Relaxed structures from a DFT study of these cases:
- butyltrihydroxysilane adsorbed on amorphous Si3N4 with 4.3 NH2 and 4.3 NH per nm²
- the reaction Si(nBu)(OH)3 → C4H11O3Si* + H* (by O-H scission, opening one of the surface's Si-N bonds; Si(nBu)(OH)3 = butyltrihydroxysilane) on amorphous Si3N4 with 4.3 NH2 and 4.3 NH per nm²
- the reaction NH2* + Si(nBu)(OH)3 → C4H11O3Si* + NH3 (Si(nBu)(OH)3 = butyltrihydroxysilane) on amorphous Si3N4 with 4.3 NH2 and 4.3 NH per nm²
- the reaction N-H* + Si(nBu)(OH)3 → N-Si(nBu)(OH)2* + H2O (Si(nBu)(OH)3 = butyltrihydroxysilane) on amorphous Si3N4 with 4.3 NH2 and 4.3 NH per nm²

They can include metastable forms and reference structures, such as a clean host or a free molecule. Learned potentials proposed many of the starting structures, and made any amorphous part.

A slab (C4H40N46O3Si32), relaxed in r2SCAN+rVV10 with the first 39 atoms held:
125
Lattice="10.7284 0 0 0.5929 10.8538 0 0 0 32.5" pbc="T T F"
H 2.188 4.547 6
H 5.754 2.33 6.18
H 10.494 4.26 6.169
H 3.997 7.335 6.398
H 6.981 8.052 6.418
H 3.483 2.948 6.589
H 6.258 10.457 6.727
H 5.228 4.858 6.786
Si 1.007 4.578 6.898
H 1.956 8.568 7.009
H 10.335 1.802 7.178
N 3.734 6.919 7.282
Si 5.192 1.868 7.478
N 3.711 2.662 7.536
N 8.811 6.255 7.483
H 2.967 10.382 7.474
N 5.474 0.144 7.553
H 8.732 0.884 7.606
H 11.187 8.916 7.608
N 0.959 6.191 7.706
Si 7.428 7.49 7.714
N 8.138 0.096 7.828
Si 4.791 5.75 7.882
Si 2.231 7.385 7.867
N 10.335 8.554 8.019
N 1.193 3.546 8.276
Si 10.277 6.88 8.401
N 3.258 10.443 8.433
Si 10.619 2.415 8.501
N 6.178 6.616 8.522
Si 6.696 0.455 8.708
N 6.376 2.136 8.84
Si 2.89 3.427 8.774
Si 9.291 9.658 8.783
Si 8.696 4.95 8.914
N 7.897 8.588 8.904
N 9.094 3.269 8.985
N 3.942 4.813 9.137
N 2.371 7.853 9.543
Si 2.218 0.8 9.604
N 0.508 1.111 9.596
Si 3.451 9.267 9.639
Si 7.501 3.034 9.837
N 9.799 5.991 9.793
N 7.273 4.75 9.888
N 3.052 2.263 10
N 4.971 8.696 9.963
Si 6.62 8.944 9.985
Si 6.382 6.19 10.201
N 7.145 10.536 10.323
N 9.751 10.392 10.362
Si 3.889 5.1 10.819
N 3.298 10.555 10.821
Si 10.576 0.19 11.043
Si 1.98 7.116 11.14
N 6.865 7.644 11.119
N 4.967 6.288 11.185
N 2.285 5.38 11.309
N 7.816 2.476 11.45
Si 10.038 5.78 11.454
Si 8.441 10.265 11.488
Si 3.655 2.472 11.612
N 4.636 3.811 11.59
Si 4.817 7.959 11.591
N 10.519 4.147 11.798
N 0.398 7.075 11.845
N 4.763 1.268 12.143
N 3.102 8.058 12.076
N 0.861 9.676 12.215
Si 4.358 10.742 12.22
N 10.525 1.407 12.277
Si 9.461 2.797 12.255
N 8.845 8.773 12.271
Si 1.427 4.288 12.406
Si 6.471 1.743 12.498
H 5.087 4.036 12.472
N 8.692 6.021 12.481
Si 7.799 7.453 12.54
N 2.244 2.761 12.608
Si 10.469 8.456 12.654
N 5.227 9.316 12.659
N 7.297 0.283 12.844
H 6.182 9.597 12.872
Si 2.342 9.334 13.049
H 8.41 5.236 13.056
N 2.421 0.079 13.312
Si 1.314 1.433 13.25
H 7.822 0.163 13.71
N 6.23 2.817 13.804
N 9.074 3.222 13.9
N 6.802 7.265 13.912
N 1.252 4.864 14.034
H 7.013 3.337 14.173
H 0.796 5.759 14.174
H 6.137 7.956 14.219
H 9.816 3.784 14.309
O 10.441 8.182 14.28
H 8.842 2.46 14.528
H 5.527 2.592 14.49
H 2.065 4.794 14.631
H 7.183 6.751 14.691
H 2.348 7.688 14.711
N 2.417 8.699 14.681
N 0.808 1.549 14.905
H 10.088 0.41 14.969
H 3.339 8.952 15.029
O 9.868 10.702 15.018
H 7.149 9.789 15.125
H 0.456 2.44 15.228
H 1.515 1.216 15.55
Si 10.068 9.166 15.571
H 4.764 10.526 15.606
H 1.395 8.994 16.087
H 8.203 7.693 16.236
C 7.327 9.685 16.201
H 5.688 8.313 16.484
C 8.492 8.724 16.458
H 7.612 10.685 16.543
O 0.569 9.053 16.628
C 4.928 10.329 16.671
C 6.019 9.285 16.875
H 4.619 0.424 17.134
H 3.976 10.02 17.11
H 8.741 8.733 17.525
H 6.192 9.13 17.945

A slab (H28N46Si31), relaxed in r2SCAN+rVV10 with the first 39 atoms held:
105
Lattice="10.7284 0 0 0.5929 10.8538 0 0 0 32.5" pbc="T T F"
H 2.188 4.547 6
H 5.754 2.33 6.18
H 10.494 4.26 6.169
H 3.997 7.335 6.398
H 6.981 8.052 6.418
H 3.483 2.948 6.589
H 6.258 10.457 6.727
H 5.228 4.858 6.786
Si 1.007 4.578 6.898
H 1.956 8.568 7.009
H 10.335 1.802 7.178
N 3.734 6.919 7.282
Si 5.192 1.868 7.478
N 3.711 2.662 7.536
N 8.811 6.255 7.483
H 2.967 10.382 7.474
N 5.474 0.144 7.553
H 8.732 0.884 7.606
H 11.187 8.916 7.608
N 0.959 6.191 7.706
Si 7.428 7.49 7.714
N 8.138 0.096 7.828
Si 4.791 5.75 7.882
Si 2.231 7.385 7.867
N 10.335 8.554 8.019
N 1.193 3.546 8.276
Si 10.277 6.88 8.401
N 3.258 10.443 8.433
Si 10.619 2.415 8.501
N 6.178 6.616 8.522
Si 6.696 0.455 8.708
N 6.376 2.136 8.84
Si 2.89 3.427 8.774
Si 9.291 9.658 8.783
Si 8.696 4.95 8.914
N 7.897 8.588 8.904
N 9.094 3.269 8.985
N 3.942 4.813 9.137
N 2.371 7.853 9.543
Si 2.255 0.796 9.612
N 0.534 1.142 9.567
Si 3.473 9.262 9.639
Si 7.492 3.033 9.843
N 9.796 5.969 9.789
N 7.276 4.75 9.899
N 3.076 2.261 9.994
N 4.975 8.64 9.991
Si 6.623 8.929 10.009
Si 6.405 6.203 10.218
N 7.101 10.532 10.341
N 9.648 10.518 10.304
Si 3.915 5.084 10.822
N 3.396 10.564 10.81
Si 10.522 0.264 10.901
Si 2 7.074 11.112
N 6.942 7.638 11.145
N 4.995 6.275 11.227
N 2.299 5.343 11.275
Si 10.056 5.749 11.449
N 7.771 2.463 11.465
Si 8.431 10.295 11.489
Si 3.641 2.437 11.621
N 4.633 3.779 11.61
Si 4.779 7.948 11.632
N 0.957 9.678 11.618
N 10.53 4.109 11.811
N 0.413 7.045 11.758
N 3.076 8.022 12.139
N 4.719 1.245 12.225
N 10.449 1.351 12.277
Si 9.423 2.786 12.269
N 8.964 8.821 12.317
Si 4.326 10.7 12.278
Si 1.463 4.258 12.394
Si 10.639 8.555 12.413
Si 6.425 1.742 12.526
H 5.023 4.055 12.502
N 8.759 6.04 12.526
N 2.209 2.684 12.576
Si 7.895 7.488 12.564
N 5.223 9.285 12.694
H 6.186 9.575 12.836
N 7.266 0.281 12.858
Si 2.134 9.356 12.85
H 8.513 5.268 13.139
Si 1.244 1.398 13.231
N 2.908 10.832 13.327
H 7.581 0.001 13.773
N 6.223 2.737 13.903
N 8.988 3.264 13.88
N 0.845 8.795 13.876
N 1.595 4.961 13.957
N 6.974 7.41 14
H 6.779 3.56 14.075
H 1.268 5.908 14.082
H 6.22 8.037 14.231
H 8.443 2.608 14.426
H 5.323 2.76 14.355
H 9.823 3.49 14.41
H 0.945 8.129 14.628
H 1.355 4.375 14.745
N 0.758 1.841 14.832
H 7.408 7.017 14.821
H 10.681 1.326 15.167
H 1.503 1.718 15.508

A slab (C4H37N45O3Si32), relaxed in r2SCAN+rVV10 with the first 39 atoms held:
121
Lattice="10.7284 0 0 0.5929 10.8538 0 0 0 32.5" pbc="T T F"
H 2.188 4.547 6
H 5.754 2.33 6.18
H 10.494 4.26 6.169
H 3.997 7.335 6.398
H 6.981 8.052 6.418
H 3.483 2.948 6.589
H 6.258 10.457 6.727
H 5.228 4.858 6.786
Si 1.007 4.578 6.898
H 1.956 8.568 7.009
H 10.335 1.802 7.178
N 3.734 6.919 7.282
Si 5.192 1.868 7.478
N 3.711 2.662 7.536
N 8.811 6.255 7.483
H 2.967 10.382 7.474
N 5.474 0.144 7.553
H 8.732 0.884 7.606
H 11.187 8.916 7.608
N 0.959 6.191 7.706
Si 7.428 7.49 7.714
N 8.138 0.096 7.828
Si 4.791 5.75 7.882
Si 2.231 7.385 7.867
N 10.335 8.554 8.019
N 1.193 3.546 8.276
Si 10.277 6.88 8.401
N 3.258 10.443 8.433
Si 10.619 2.415 8.501
N 6.178 6.616 8.522
Si 6.696 0.455 8.708
N 6.376 2.136 8.84
Si 2.89 3.427 8.774
Si 9.291 9.658 8.783
Si 8.696 4.95 8.914
N 7.897 8.588 8.904
N 9.094 3.269 8.985
N 3.942 4.813 9.137
N 2.371 7.853 9.543
Si 2.263 0.798 9.614
N 0.543 1.143 9.561
Si 3.484 9.262 9.634
Si 7.495 3.029 9.839
N 9.8 5.96 9.788
N 7.272 4.741 9.89
N 3.082 2.262 9.997
N 4.978 8.638 10.034
Si 6.64 8.913 10.043
Si 6.419 6.197 10.216
N 7.102 10.529 10.343
N 9.648 10.532 10.304
Si 3.92 5.091 10.823
N 3.417 10.562 10.807
Si 10.525 0.274 10.894
Si 1.97 7.055 11.098
N 7.04 7.58 11.094
N 5.006 6.283 11.246
N 2.293 5.334 11.264
N 7.782 2.463 11.458
Si 10.036 5.733 11.45
Si 8.428 10.341 11.499
Si 3.656 2.441 11.624
N 4.637 3.788 11.606
Si 4.694 7.938 11.641
N 0.966 9.684 11.601
N 0.388 7.042 11.746
N 10.528 4.104 11.824
N 4.739 1.254 12.23
N 3.021 7.983 12.157
N 10.477 1.352 12.272
Si 9.426 2.771 12.278
N 8.972 8.856 12.321
Si 4.373 10.694 12.257
Si 1.465 4.251 12.393
Si 10.639 8.564 12.376
Si 6.45 1.754 12.544
H 5.066 4.049 12.485
N 8.737 6.03 12.526
Si 7.931 7.512 12.523
N 2.225 2.684 12.583
N 5.265 9.264 12.622
Si 2.131 9.363 12.84
N 7.392 0.376 12.885
Si 1.266 1.392 13.231
H 8.572 5.325 13.237
N 2.939 10.819 13.32
H 5.426 9.14 13.617
H 7.989 10.721 13.759
N 6.206 2.773 13.893
N 8.995 3.222 13.9
N 0.819 8.804 13.87
N 1.6 4.964 13.951
O 7.155 7.607 13.964
H 6.83 3.526 14.135
H 1.277 5.911 14.077
H 5.296 2.845 14.317
H 8.5 2.512 14.429
H 9.834 3.452 14.423
H 0.96 8.084 14.567
H 1.382 4.383 14.749
N 0.776 1.818 14.835
H 9.471 9.232 14.888
H 5.579 5.951 15.086
H 10.693 1.309 15.163
Si 7.382 8.361 15.393
O 8.663 9.382 15.399
H 1.516 1.689 15.516
H 3.993 4.118 15.627
O 6.061 9.322 15.606
H 6.217 10.243 15.823
H 6.448 4.681 15.926
C 5.671 5.444 16.053
C 4.348 4.784 16.417
H 8.234 6.379 16.542
H 3.569 5.537 16.56
C 7.466 7.128 16.772
C 6.139 6.433 17.115
H 4.435 4.21 17.343
H 5.362 7.188 17.271
H 7.834 7.675 17.648
H 6.243 5.899 18.066

A slab (C4H37N45O3Si32), relaxed in r2SCAN+rVV10 with the first 39 atoms held:
121
Lattice="10.7284 0 0 0.5929 10.8538 0 0 0 32.5" pbc="T T F"
H 2.188 4.547 6
H 5.754 2.33 6.18
H 10.494 4.26 6.169
H 3.997 7.335 6.398
H 6.981 8.052 6.418
H 3.483 2.948 6.589
H 6.258 10.457 6.727
H 5.228 4.858 6.786
Si 1.007 4.578 6.898
H 1.956 8.568 7.009
H 10.335 1.802 7.178
N 3.734 6.919 7.282
Si 5.192 1.868 7.478
N 3.711 2.662 7.536
N 8.811 6.255 7.483
H 2.967 10.382 7.474
N 5.474 0.144 7.553
H 8.732 0.884 7.606
H 11.187 8.916 7.608
N 0.959 6.191 7.706
Si 7.428 7.49 7.714
N 8.138 0.096 7.828
Si 4.791 5.75 7.882
Si 2.231 7.385 7.867
N 10.335 8.554 8.019
N 1.193 3.546 8.276
Si 10.277 6.88 8.401
N 3.258 10.443 8.433
Si 10.619 2.415 8.501
N 6.178 6.616 8.522
Si 6.696 0.455 8.708
N 6.376 2.136 8.84
Si 2.89 3.427 8.774
Si 9.291 9.658 8.783
Si 8.696 4.95 8.914
N 7.897 8.588 8.904
N 9.094 3.269 8.985
N 3.942 4.813 9.137
N 2.371 7.853 9.543
Si 2.259 0.797 9.615
N 0.537 1.138 9.562
Si 3.483 9.262 9.635
Si 7.497 3.027 9.839
N 9.804 5.957 9.786
N 7.272 4.738 9.891
N 3.075 2.262 9.998
N 4.977 8.638 10.033
Si 6.638 8.913 10.037
Si 6.418 6.194 10.212
N 7.098 10.527 10.342
N 9.641 10.526 10.317
Si 3.918 5.097 10.824
N 3.416 10.562 10.81
Si 10.522 0.271 10.9
Si 1.966 7.064 11.102
N 7.048 7.577 11.073
N 5.008 6.287 11.244
N 2.292 5.342 11.267
Si 10.044 5.733 11.446
N 7.79 2.454 11.46
Si 8.417 10.344 11.51
Si 3.654 2.447 11.622
N 4.634 3.792 11.598
Si 4.696 7.94 11.641
N 0.959 9.682 11.613
N 10.533 4.103 11.822
N 11.11 7.05 11.751
N 4.738 1.262 12.235
N 3.025 7.99 12.155
N 10.482 1.353 12.276
Si 9.435 2.772 12.279
Si 4.373 10.701 12.26
Si 1.467 4.258 12.397
Si 10.63 8.568 12.403
N 8.953 8.859 12.361
Si 6.446 1.772 12.544
H 5.078 4.03 12.478
N 8.739 6.02 12.512
Si 7.924 7.493 12.503
N 2.228 2.693 12.587
N 5.274 9.272 12.615
Si 2.131 9.365 12.845
N 7.379 0.386 12.907
Si 1.272 1.398 13.232
H 8.567 5.314 13.22
N 2.94 10.822 13.322
H 5.503 9.144 13.594
H 7.743 10.648 13.696
N 6.187 2.848 13.845
N 9 3.211 13.905
O 7.059 7.528 13.892
N 0.833 8.803 13.88
N 1.587 4.978 13.954
H 1.224 5.913 14.069
H 6.875 3.504 14.177
H 8.539 2.467 14.418
H 5.346 2.795 14.395
H 9.841 3.447 14.424
H 0.962 8.092 14.587
H 1.349 4.395 14.744
N 0.792 1.838 14.837
H 5.459 5.773 15.099
H 9.53 8.77 15.098
H 10.745 1.291 15.192
Si 7.438 7.909 15.426
H 1.553 1.759 15.501
H 3.743 3.953 15.482
O 6.564 9.295 15.639
O 9.033 8.164 15.664
C 5.552 5.925 16.181
H 7.699 5.718 16.353
H 4.776 6.653 16.445
C 6.939 6.495 16.509
H 6.634 9.749 16.481
H 6.046 3.882 16.602
C 3.893 4.041 16.561
C 5.271 4.603 16.888
H 3.104 4.703 16.928
H 3.743 3.058 17.016
H 7.004 6.762 17.569
H 5.372 4.739 17.97

A slab (C4H38N46O2Si32), relaxed in r2SCAN+rVV10 with the first 39 atoms held:
122
Lattice="10.7284 0 0 0.5929 10.8538 0 0 0 32.5" pbc="T T F"
H 2.188 4.547 6
H 5.754 2.33 6.18
H 10.494 4.26 6.169
H 3.997 7.335 6.398
H 6.981 8.052 6.418
H 3.483 2.948 6.589
H 6.258 10.457 6.727
H 5.228 4.858 6.786
Si 1.007 4.578 6.898
H 1.956 8.568 7.009
H 10.335 1.802 7.178
N 3.734 6.919 7.282
Si 5.192 1.868 7.478
N 3.711 2.662 7.536
N 8.811 6.255 7.483
H 2.967 10.382 7.474
N 5.474 0.144 7.553
H 8.732 0.884 7.606
H 11.187 8.916 7.608
N 0.959 6.191 7.706
Si 7.428 7.49 7.714
N 8.138 0.096 7.828
Si 4.791 5.75 7.882
Si 2.231 7.385 7.867
N 10.335 8.554 8.019
N 1.193 3.546 8.276
Si 10.277 6.88 8.401
N 3.258 10.443 8.433
Si 10.619 2.415 8.501
N 6.178 6.616 8.522
Si 6.696 0.455 8.708
N 6.376 2.136 8.84
Si 2.89 3.427 8.774
Si 9.291 9.658 8.783
Si 8.696 4.95 8.914
N 7.897 8.588 8.904
N 9.094 3.269 8.985
N 3.942 4.813 9.137
N 2.371 7.853 9.543
Si 2.261 0.796 9.618
N 0.54 1.136 9.558
Si 3.483 9.263 9.625
Si 7.498 3.027 9.842
N 9.798 5.963 9.783
N 7.279 4.742 9.901
N 3.074 2.264 10.003
N 4.981 8.635 9.98
Si 6.639 8.926 10.033
Si 6.419 6.199 10.213
N 7.104 10.534 10.343
N 9.649 10.522 10.316
Si 3.919 5.09 10.825
N 3.425 10.555 10.807
Si 10.533 0.268 10.902
Si 1.962 7.066 11.097
N 7.001 7.602 11.114
N 5.003 6.286 11.228
N 2.3 5.343 11.297
Si 10.029 5.751 11.443
N 7.795 2.45 11.458
Si 8.428 10.335 11.509
Si 3.656 2.458 11.629
N 4.649 3.793 11.596
Si 4.735 7.952 11.591
N 0.965 9.671 11.601
N 11.106 7.055 11.741
N 10.509 4.117 11.818
N 3.046 7.983 12.148
N 4.734 1.269 12.244
N 10.509 1.356 12.274
Si 9.443 2.753 12.278
Si 4.368 10.709 12.268
Si 1.427 4.258 12.396
Si 10.637 8.57 12.423
N 8.956 8.853 12.367
Si 6.45 1.767 12.545
H 5.084 4.032 12.484
N 8.748 6.049 12.539
N 2.234 2.731 12.599
Si 7.9 7.516 12.557
N 5.253 9.283 12.586
Si 2.133 9.372 12.838
N 7.384 0.38 12.897
H 8.462 5.287 13.143
Si 1.301 1.416 13.276
N 2.932 10.827 13.312
H 5.786 9.138 13.437
H 3.466 6.872 13.557
H 7.861 10.667 13.725
N 6.205 2.86 13.831
N 9.023 3.195 13.91
N 0.865 8.792 13.87
N 1.305 4.933 14.001
N 6.981 7.62 14.023
H 0.504 5.553 14.084
H 6.97 3.395 14.214
H 6.188 6.995 14.15
O 3.773 6.255 14.264
H 9.818 3.626 14.367
H 8.736 2.409 14.482
H 5.421 2.738 14.451
H 0.978 8.117 14.617
N 0.984 1.8 14.904
H 7.536 7.614 14.869
Si 2.563 5.479 15.047
H 0.89 2.764 15.18
H 3.451 3.244 15.358
H 0.476 1.164 15.498
H 5.456 4.719 15.654
C 3.411 4.128 16.006
O 1.712 6.518 16.025
C 4.812 4.497 16.51
H 2.217 6.964 16.707
H 2.773 3.829 16.846
H 4.485 6.584 16.904
H 5.261 3.639 17.026
H 6.942 6.148 17.147
C 4.845 5.701 17.446
C 6.245 5.983 17.974
H 4.156 5.536 18.283
H 6.622 5.139 18.555
H 6.269 6.868 18.612

A slab (C4H38N46O2Si32), relaxed in r2SCAN+rVV10 with the first 39 atoms held:
122
Lattice="10.7284 0 0 0.5929 10.8538 0 0 0 32.5" pbc="T T F"
H 2.188 4.547 6
H 5.754 2.33 6.18
H 10.494 4.26 6.169
H 3.997 7.335 6.398
H 6.981 8.052 6.418
H 3.483 2.948 6.589
H 6.258 10.457 6.727
H 5.228 4.858 6.786
Si 1.007 4.578 6.898
H 1.956 8.568 7.009
H 10.335 1.802 7.178
N 3.734 6.919 7.282
Si 5.192 1.868 7.478
N 3.711 2.662 7.536
N 8.811 6.255 7.483
H 2.967 10.382 7.474
N 5.474 0.144 7.553
H 8.732 0.884 7.606
H 11.187 8.916 7.608
N 0.959 6.191 7.706
Si 7.428 7.49 7.714
N 8.138 0.096 7.828
Si 4.791 5.75 7.882
Si 2.231 7.385 7.867
N 10.335 8.554 8.019
N 1.193 3.546 8.276
Si 10.277 6.88 8.401
N 3.258 10.443 8.433
Si 10.619 2.415 8.501
N 6.178 6.616 8.522
Si 6.696 0.455 8.708
N 6.376 2.136 8.84
Si 2.89 3.427 8.774
Si 9.291 9.658 8.783
Si 8.696 4.95 8.914
N 7.897 8.588 8.904
N 9.094 3.269 8.985
N 3.942 4.813 9.137
N 2.371 7.853 9.543
Si 2.261 0.795 9.618
N 0.539 1.135 9.556
Si 3.484 9.262 9.624
Si 7.496 3.029 9.84
N 9.799 5.96 9.783
N 7.276 4.743 9.896
N 3.066 2.267 10.008
N 4.983 8.633 9.981
Si 6.641 8.924 10.034
Si 6.42 6.199 10.213
N 7.104 10.534 10.343
N 9.646 10.519 10.316
Si 3.917 5.092 10.824
N 3.427 10.554 10.805
Si 10.528 0.268 10.897
Si 1.963 7.067 11.099
N 7.009 7.6 11.113
N 5.005 6.286 11.23
N 2.3 5.343 11.297
Si 10.034 5.754 11.445
N 7.787 2.46 11.459
Si 8.427 10.334 11.512
Si 3.651 2.459 11.633
N 4.644 3.794 11.599
Si 4.733 7.951 11.593
N 0.969 9.683 11.607
N 11.104 7.068 11.728
N 10.513 4.119 11.825
N 4.737 1.273 12.242
N 3.048 7.985 12.151
N 10.494 1.362 12.262
Si 9.429 2.768 12.281
Si 4.375 10.71 12.261
Si 1.426 4.268 12.41
Si 10.641 8.575 12.423
N 8.958 8.857 12.372
Si 6.448 1.773 12.542
H 5.077 4.04 12.484
N 8.746 6.044 12.533
N 2.235 2.728 12.619
Si 7.906 7.514 12.557
N 5.259 9.283 12.585
Si 2.139 9.377 12.843
N 7.38 0.384 12.895
Si 1.272 1.411 13.243
H 8.529 5.301 13.189
N 2.944 10.841 13.309
H 5.792 9.138 13.436
H 3.486 6.864 13.589
H 7.864 10.675 13.726
N 6.2 2.854 13.839
N 9.012 3.192 13.914
N 0.868 8.797 13.872
N 1.321 4.992 13.978
N 6.99 7.624 14.027
H 6.915 3.467 14.194
H 0.42 5.408 14.182
H 6.209 6.988 14.164
O 3.784 6.25 14.3
H 8.539 2.437 14.401
H 5.392 2.762 14.431
H 9.88 3.333 14.43
H 0.982 8.114 14.612
N 0.741 1.787 14.838
H 7.552 7.632 14.868
Si 2.544 5.491 15.06
H 0.105 1.094 15.215
H 3.444 3.265 15.295
H 1.493 1.924 15.502
H 5.427 4.699 15.76
C 3.368 4.105 15.999
O 1.706 6.517 16.059
C 4.748 4.439 16.578
H 2.693 3.765 16.795
H 2.19 6.88 16.802
H 5.174 3.556 17.07
H 4.415 6.507 17.054
H 6.85 6.054 17.411
C 4.74 5.596 17.571
C 6.111 5.841 18.187
H 4.006 5.397 18.361
H 6.456 4.961 18.733
H 6.101 6.684 18.879

A slab (C4H40N46O3Si32), relaxed in r2SCAN+rVV10 with the first 39 atoms held:
125
Lattice="10.7284 0 0 0.5929 10.8538 0 0 0 32.5" pbc="T T F"
H 2.188 4.547 6
H 5.754 2.33 6.18
H 10.494 4.26 6.169
H 3.997 7.335 6.398
H 6.981 8.052 6.418
H 3.483 2.948 6.589
H 6.258 10.457 6.727
H 5.228 4.858 6.786
Si 1.007 4.578 6.898
H 1.956 8.568 7.009
H 10.335 1.802 7.178
N 3.734 6.919 7.282
Si 5.192 1.868 7.478
N 3.711 2.662 7.536
N 8.811 6.255 7.483
H 2.967 10.382 7.474
N 5.474 0.144 7.553
H 8.732 0.884 7.606
H 11.187 8.916 7.608
N 0.959 6.191 7.706
Si 7.428 7.49 7.714
N 8.138 0.096 7.828
Si 4.791 5.75 7.882
Si 2.231 7.385 7.867
N 10.335 8.554 8.019
N 1.193 3.546 8.276
Si 10.277 6.88 8.401
N 3.258 10.443 8.433
Si 10.619 2.415 8.501
N 6.178 6.616 8.522
Si 6.696 0.455 8.708
N 6.376 2.136 8.84
Si 2.89 3.427 8.774
Si 9.291 9.658 8.783
Si 8.696 4.95 8.914
N 7.897 8.588 8.904
N 9.094 3.269 8.985
N 3.942 4.813 9.137
N 2.371 7.853 9.543
Si 2.255 0.798 9.613
N 0.536 1.148 9.573
Si 3.473 9.263 9.636
Si 7.49 3.034 9.848
N 9.795 5.967 9.788
N 7.275 4.75 9.897
N 3.085 2.262 9.992
N 4.974 8.643 9.992
Si 6.623 8.927 10.01
Si 6.407 6.203 10.216
N 7.099 10.53 10.339
N 9.647 10.526 10.305
Si 3.925 5.079 10.826
N 3.387 10.56 10.808
Si 10.521 0.271 10.908
Si 1.996 7.077 11.107
N 6.959 7.632 11.139
N 4.993 6.287 11.211
N 2.311 5.347 11.293
Si 10.049 5.747 11.448
N 7.756 2.473 11.478
Si 8.427 10.302 11.487
Si 3.644 2.447 11.622
Si 4.761 7.951 11.63
N 0.956 9.679 11.615
N 4.637 3.791 11.654
N 0.405 7.05 11.738
N 10.515 4.101 11.807
N 3.066 8.019 12.147
N 4.709 1.237 12.204
N 10.445 1.349 12.293
Si 9.402 2.78 12.296
N 8.971 8.83 12.317
Si 4.314 10.701 12.274
Si 1.438 4.25 12.361
Si 10.642 8.555 12.406
Si 6.409 1.739 12.531
N 8.752 6.034 12.529
Si 7.916 7.495 12.547
N 2.2 2.694 12.554
H 4.871 4.144 12.585
N 5.219 9.286 12.688
H 6.182 9.595 12.795
N 7.228 0.26 12.857
Si 2.127 9.362 12.853
Si 1.248 1.415 13.242
H 8.567 5.279 13.189
N 2.897 10.836 13.325
H 7.653 0.082 13.755
N 8.978 3.253 13.9
H 6.477 3.654 13.931
N 1.492 5.006 13.938
H 1.693 5.998 13.89
N 0.842 8.788 13.873
N 6.231 2.673 13.968
N 7.003 7.445 14.021
H 5.717 6.164 14.09
O 5.05 5.446 14.206
H 6.424 8.233 14.279
H 5.299 2.607 14.366
H 8.207 2.773 14.351
H 9.797 3.184 14.502
H 0.675 4.87 14.521
H 0.93 8.129 14.632
N 0.802 1.938 14.823
H 7.542 7.15 14.827
H 2.738 4.144 14.919
H 4.477 8.114 15.103
H 0.211 1.295 15.337
H 1.605 2.169 15.402
O 3.469 3.87 15.535
H 4.684 10.638 15.495
Si 4.483 5.139 15.719
H 2.643 6.69 16.055
C 4.38 7.969 16.186
H 2.702 9.311 16.286
H 6.181 3.909 16.504
C 3.664 6.642 16.455
H 5.4 7.921 16.589
C 4.5 10.467 16.558
O 5.707 4.714 16.727
C 3.683 9.198 16.764
H 3.397 0.497 16.947
H 5.466 10.391 17.066
H 3.552 6.484 17.534
H 3.492 9.043 17.831

A slab (H28N46Si31), relaxed in r2SCAN+rVV10 with the first 39 atoms held:
105
Lattice="10.7284 0 0 0.5929 10.8538 0 0 0 32.5" pbc="T T F"
H 2.188 4.547 6
H 5.754 2.33 6.18
H 10.494 4.26 6.169
H 3.997 7.335 6.398
H 6.981 8.052 6.418
H 3.483 2.948 6.589
H 6.258 10.457 6.727
H 5.228 4.858 6.786
Si 1.007 4.578 6.898
H 1.956 8.568 7.009
H 10.335 1.802 7.178
N 3.734 6.919 7.282
Si 5.192 1.868 7.478
N 3.711 2.662 7.536
N 8.811 6.255 7.483
H 2.967 10.382 7.474
N 5.474 0.144 7.553
H 8.732 0.884 7.606
H 11.187 8.916 7.608
N 0.959 6.191 7.706
Si 7.428 7.49 7.714
N 8.138 0.096 7.828
Si 4.791 5.75 7.882
Si 2.231 7.385 7.867
N 10.335 8.554 8.019
N 1.193 3.546 8.276
Si 10.277 6.88 8.401
N 3.258 10.443 8.433
Si 10.619 2.415 8.501
N 6.178 6.616 8.522
Si 6.696 0.455 8.708
N 6.376 2.136 8.84
Si 2.89 3.427 8.774
Si 9.291 9.658 8.783
Si 8.696 4.95 8.914
N 7.897 8.588 8.904
N 9.094 3.269 8.985
N 3.942 4.813 9.137
N 2.371 7.853 9.543
Si 2.254 0.796 9.612
N 0.534 1.143 9.567
Si 3.473 9.262 9.639
Si 7.492 3.033 9.843
N 9.797 5.968 9.789
N 7.276 4.75 9.899
N 3.076 2.261 9.994
N 4.975 8.64 9.992
Si 6.624 8.929 10.01
Si 6.406 6.203 10.218
N 7.101 10.532 10.341
N 9.648 10.518 10.304
Si 3.915 5.085 10.821
N 3.396 10.564 10.811
Si 10.522 0.264 10.901
Si 1.999 7.075 11.111
N 6.944 7.637 11.144
N 4.995 6.275 11.228
N 2.299 5.344 11.275
N 7.771 2.463 11.465
Si 10.056 5.749 11.45
Si 8.431 10.296 11.489
Si 3.641 2.437 11.62
N 4.633 3.779 11.609
Si 4.777 7.948 11.632
N 0.957 9.678 11.617
N 10.531 4.109 11.816
N 0.411 7.047 11.757
N 3.075 8.022 12.14
N 4.719 1.245 12.225
N 10.45 1.351 12.278
Si 9.422 2.785 12.271
N 8.963 8.822 12.318
Si 4.325 10.7 12.278
Si 1.465 4.26 12.395
Si 10.637 8.555 12.413
Si 6.425 1.743 12.527
H 5.022 4.057 12.502
N 8.758 6.04 12.526
N 2.209 2.685 12.575
Si 7.895 7.487 12.564
N 5.222 9.285 12.694
H 6.186 9.574 12.835
N 7.269 0.284 12.859
Si 2.133 9.356 12.85
H 8.519 5.27 13.145
Si 1.244 1.4 13.229
N 2.907 10.833 13.327
H 8.164 10.847 13.775
N 6.219 2.74 13.903
N 8.984 3.257 13.882
N 0.844 8.796 13.876
N 1.606 4.968 13.955
N 6.972 7.409 13.999
H 6.776 3.56 14.078
H 1.318 5.929 14.067
H 6.219 8.035 14.233
H 5.316 2.765 14.348
H 8.431 2.598 14.417
H 9.822 3.46 14.419
H 0.942 8.132 14.63
H 1.336 4.402 14.747
N 0.759 1.852 14.829
H 7.4 7.004 14.817
H 10.71 1.305 15.181
H 1.517 1.769 15.497
